Relaxed point defects in VNb11B12 (Pm)

Each is one defect in a periodic cell, named by the atoms that it adds and removes. Nearby atoms may have rearranged, and its site needn't be the most stable one. Unless it was free, the lattice is the bulk crystal's, which may come from another functional.

One interstitial O atom (B12Nb11OV), relaxed in r2SCAN with the lattice free:
25
Lattice="0.0349 0 4.7237 6.1891 0 0.0346 0 9.4987 0" pbc="T T T"
B 2.939 1.595 0.478
B 2.945 4.75 0.482
B 2.939 7.906 0.478
Nb 1.137 3.179 0.584
Nb 1.137 6.321 0.584
V 1.392 0.001 0.775
Nb 4.166 0.001 1.788
B 6.026 1.602 1.841
Nb 4.215 3.169 1.795
Nb 4.215 6.332 1.795
B 6.026 7.899 1.841
B 6.045 4.75 1.919
B 0.189 0.001 2.519
B 0.246 3.151 2.81
B 0.246 6.349 2.81
Nb 2.102 1.608 2.946
Nb 2.059 4.75 2.95
Nb 2.102 7.893 2.946
O 0.352 0.001 3.948
Nb 5.161 4.75 4.145
Nb 5.148 1.577 4.166
Nb 5.148 7.923 4.166
B 3.348 0.001 4.283
B 3.343 3.189 4.266
B 3.343 6.312 4.266
